Relaxed structures: Fd-3m Si(111) on F-43m BP(111)B

3 cells of Si(111) on 4 of BP(111)B, with [11-2] along [10-1]; the film is strained by −3.8% and −3.8% in the plane and +2.0% along its normal. The learned potential PET-MAD placed the film on the substrate, for up to three pairs of terminations. DFT then relaxed up to 6 Å on each side of the interface, with the rest of the substrate held and the rest of the film rigid, and the same atoms of each slab alone.

The interface (B36H3P36Si48), relaxed in r2SCAN+rVV10:
123
Lattice="6.4021 0 0 -3.201 5.5444 0 0 0 64" pbc="T T F"
P 1.602 4.63 7.041
B 4.812 0.741 8.412
B 0.168 3.811 8.414
B 3.041 3.795 8.414
B 1.608 0.942 8.692
P -0.006 1.873 8.898
P 3.224 1.863 8.896
P -1.597 4.618 8.89
P 1.609 4.624 9.411
B -0.007 1.842 11.001
B 3.207 1.867 10.999
B -1.594 4.613 10.986
B 1.591 4.623 11.268
P 3.176 0.03 11.703
P -1.598 2.775 11.661
P 1.596 2.757 11.71
P -3.175 5.539 11.704
B 0 0 13.66
B 3.201 0 13.66
B -1.6 2.772 13.66
B 1.601 2.772 13.66
P 1.601 0.924 14.314
P 4.802 0.924 14.314
P 0 3.696 14.314
P 3.201 3.696 14.314
B 1.601 0.924 16.274
B 4.802 0.924 16.274
B 0 3.696 16.274
B 3.201 3.696 16.274
P 0 1.848 16.927
P 3.201 1.848 16.927
P -1.601 4.62 16.927
P 1.601 4.62 16.927
B 0 1.848 18.887
B 3.201 1.848 18.887
B -1.601 4.62 18.887
B 1.601 4.62 18.887
P 0 0 19.541
P 3.201 0 19.541
P -1.6 2.772 19.541
P 1.601 2.772 19.541
B 0 0 21.501
B 3.201 0 21.501
B -1.601 2.772 21.501
B 1.601 2.772 21.501
P 1.601 0.924 22.155
P 4.802 0.924 22.155
P 0 3.696 22.155
P 3.201 3.696 22.155
B 1.601 0.924 24.115
B 4.802 0.924 24.115
B 0 3.696 24.115
B 3.201 3.696 24.115
P 0 1.848 24.768
P 3.201 1.848 24.768
P -1.601 4.62 24.768
P 1.601 4.62 24.768
B 3.2 1.848 26.628
B 0.015 1.846 26.779
B -1.61 4.61 26.779
B 1.595 4.635 26.779
P -0.001 0.001 27.434
P 3.175 0.05 27.386
P 4.772 2.726 27.386
P 1.656 2.772 27.387
B 3.162 0.744 29.217
B 2.264 2.437 29.218
B 4.178 2.367 29.215
B -0.001 0.002 29.4
P 4.795 0.779 30.192
P 1.476 1.003 30.192
P 3.334 3.766 30.189
Si 4.335 0.096 32.347
Si 1.108 1.725 32.346
Si 4.131 3.708 32.348
Si -0.01 3.691 32.893
Si 3.192 1.842 33.292
Si 3.191 5.54 33.339
Si -0.013 3.686 35.348
Si 3.189 1.84 35.605
Si 3.189 5.536 35.641
Si -1.057 1.89 36.374
Si 2.066 3.682 36.372
Si -1.046 5.49 36.373
Si 5.317 1.833 38.721
Si 2.116 3.681 38.721
Si -1.085 5.529 38.721
Si 1.05 1.833 39.573
Si 4.251 3.681 39.573
Si 1.05 5.529 39.573
Si 1.049 1.833 41.92
Si 4.251 3.681 41.92
Si 1.05 5.529 41.92
Si 3.184 1.833 42.772
Si -0.017 3.681 42.772
Si 3.184 5.529 42.772
Si 3.183 1.833 45.119
Si -0.018 3.681 45.119
Si 3.183 5.529 45.119
Si 5.318 1.833 45.971
Si 2.117 3.681 45.971
Si -1.084 5.529 45.971
Si 5.317 1.833 48.318
Si 2.116 3.681 48.318
Si -1.085 5.529 48.318
Si 1.05 1.833 49.17
Si 4.251 3.681 49.17
Si 1.05 5.529 49.17
Si 1.056 1.837 51.511
Si 4.257 3.685 51.511
Si 1.056 5.533 51.511
Si 3.191 1.837 52.359
Si -0.01 3.685 52.359
Si 3.191 5.533 52.359
Si 3.192 1.841 54.699
Si -0.009 3.689 54.699
Si 3.192 5.537 54.699
Si 5.327 1.841 55.523
Si 2.126 3.689 55.523
Si -1.075 5.538 55.523
H 5.331 1.843 57.016
H 2.13 3.691 57.016
H -1.071 5.539 57.016

The strained slab of Fd-3m Si(111) alone (H3Si48), relaxed in r2SCAN+rVV10:
51
Lattice="6.4021 0 0 -3.201 5.5444 0 0 0 38.4" pbc="T T F"
Si 4.26 3.691 6.537
Si 1.06 1.842 7.583
Si 1.059 5.539 7.584
Si 3.304 2.033 7.867
Si -0.227 3.691 7.866
Si 3.304 5.349 7.868
Si 3.207 1.861 10.245
Si -0.023 3.693 10.246
Si 3.207 5.524 10.248
Si 2.138 0.01 11.101
Si 5.338 1.832 11.1
Si 2.115 3.692 11.1
Si 5.329 1.845 13.446
Si 2.128 3.693 13.446
Si -1.073 5.541 13.446
Si 1.062 1.845 14.298
Si 4.263 3.693 14.298
Si 1.062 5.541 14.298
Si 1.061 1.845 16.645
Si 4.262 3.693 16.645
Si 1.061 5.541 16.645
Si 3.196 1.845 17.497
Si -0.006 3.693 17.497
Si 3.196 5.541 17.497
Si 3.195 1.845 19.844
Si -0.006 3.693 19.844
Si 3.195 5.541 19.844
Si 5.33 1.845 20.696
Si 2.129 3.693 20.696
Si -1.073 5.541 20.696
Si 5.329 1.845 23.044
Si 2.128 3.693 23.044
Si -1.073 5.541 23.044
Si 1.062 1.845 23.895
Si 4.263 3.693 23.895
Si 1.062 5.541 23.895
Si 4.269 0.001 26.236
Si 1.068 1.849 26.236
Si -2.134 3.697 26.236
Si 0.002 0.001 27.084
Si 3.203 1.849 27.084
Si 0.002 3.697 27.084
Si 0.003 0.004 29.424
Si 3.204 1.852 29.424
Si 0.003 3.7 29.424
Si 2.138 0.005 30.249
Si -1.063 1.853 30.249
Si 2.138 3.701 30.249
H 2.142 0.006 31.742
H -1.059 1.854 31.742
H 2.142 3.703 31.742

The interface (B36H3P36Si48), relaxed in r2SCAN+rVV10:
123
Lattice="6.4021 0 0 -3.201 5.5444 0 0 0 61.44" pbc="T T F"
B 0.001 0.061 6.609
B -1.555 2.751 6.608
B 1.553 2.755 6.608
P 1.666 0.895 6.787
P 4.736 0.891 6.788
P 3.2 3.703 6.839
P -0.001 3.779 6.784
B 1.612 0.921 8.828
B 4.798 0.921 8.828
B 0.004 3.706 8.826
B 3.204 3.699 8.88
P 0.004 1.849 9.472
P 3.204 1.844 9.488
P -1.592 4.624 9.487
P 1.598 4.625 9.488
B 0 1.848 11.445
B 3.201 1.848 11.445
B -1.601 4.62 11.445
B 1.601 4.62 11.445
P 0 0 12.098
P 3.201 0 12.098
P -1.601 2.772 12.098
P 1.601 2.772 12.098
B 0 0 14.059
B 3.201 0 14.059
B -1.6 2.772 14.059
B 1.601 2.772 14.059
P 1.601 0.924 14.712
P 4.802 0.924 14.712
P 0 3.696 14.712
P 3.201 3.696 14.712
B 1.601 0.924 16.672
B 4.802 0.924 16.672
B 0 3.696 16.672
B 3.201 3.696 16.672
P 0 1.848 17.326
P 3.201 1.848 17.326
P -1.601 4.62 17.326
P 1.601 4.62 17.326
B 0 1.848 19.286
B 3.201 1.848 19.286
B -1.601 4.62 19.286
B 1.601 4.62 19.286
P 0 0 19.939
P 3.201 0 19.939
P -1.6 2.772 19.939
P 1.601 2.772 19.939
B 0 0 21.9
B 3.201 0 21.9
B -1.601 2.772 21.9
B 1.601 2.772 21.9
P 1.601 0.924 22.553
P 4.802 0.924 22.553
P 0 3.696 22.553
P 3.201 3.696 22.553
B 1.613 0.923 24.516
B 4.795 0.93 24.504
B -0.005 3.685 24.517
B 3.198 3.707 24.525
P 0.004 1.82 25.163
P 3.209 1.862 25.183
P -1.593 4.624 25.182
P 1.579 4.633 25.153
B 0.011 1.8 27.12
B 1.562 4.624 27.096
B 3.207 1.872 27.157
B -1.586 4.621 27.16
P -1.549 2.765 27.784
P 1.579 2.779 27.753
P 3.174 5.465 27.812
P 3.183 0.057 27.85
B 1.338 3.213 29.597
Si -0.622 2.855 29.904
Si 2.705 4.637 29.981
Si 3.098 0.4 30.218
Si 5.265 0.949 31.107
Si 1.558 1.894 31.052
Si -1.654 4.446 31.087
Si 1.746 2.553 33.3
Si 4.974 0.761 33.41
Si -1.488 4.433 33.406
Si 3.852 2.579 34.231
Si 0.686 4.417 34.17
Si 0.693 0.753 34.266
Si 0.671 0.714 36.572
Si 3.872 2.562 36.572
Si 0.671 4.41 36.572
Si 2.805 0.714 37.423
Si -0.396 2.562 37.423
Si 2.805 4.41 37.423
Si 2.805 0.714 39.771
Si -0.396 2.562 39.771
Si 2.805 4.41 39.771
Si 4.939 0.714 40.623
Si 1.738 2.562 40.623
Si -1.463 4.41 40.623
Si 4.939 0.714 42.97
Si 1.738 2.562 42.97
Si -1.463 4.41 42.97
Si 0.671 0.714 43.822
Si 3.872 2.562 43.822
Si 0.671 4.41 43.822
Si 0.671 0.714 46.169
Si 3.872 2.562 46.169
Si 0.671 4.41 46.169
Si 2.805 0.714 47.021
Si -0.396 2.562 47.021
Si 2.805 4.41 47.021
Si 2.811 0.718 49.362
Si -0.39 2.566 49.362
Si 2.811 4.414 49.362
Si 4.946 0.718 50.209
Si 1.745 2.566 50.209
Si -1.456 4.414 50.209
Si 4.947 0.722 52.549
Si 1.746 2.57 52.549
Si -1.455 4.418 52.549
Si 0.68 0.722 53.374
Si 3.881 2.571 53.374
Si 0.68 4.419 53.374
H 0.684 0.724 54.867
H 3.885 2.572 54.867
H 0.684 4.42 54.867
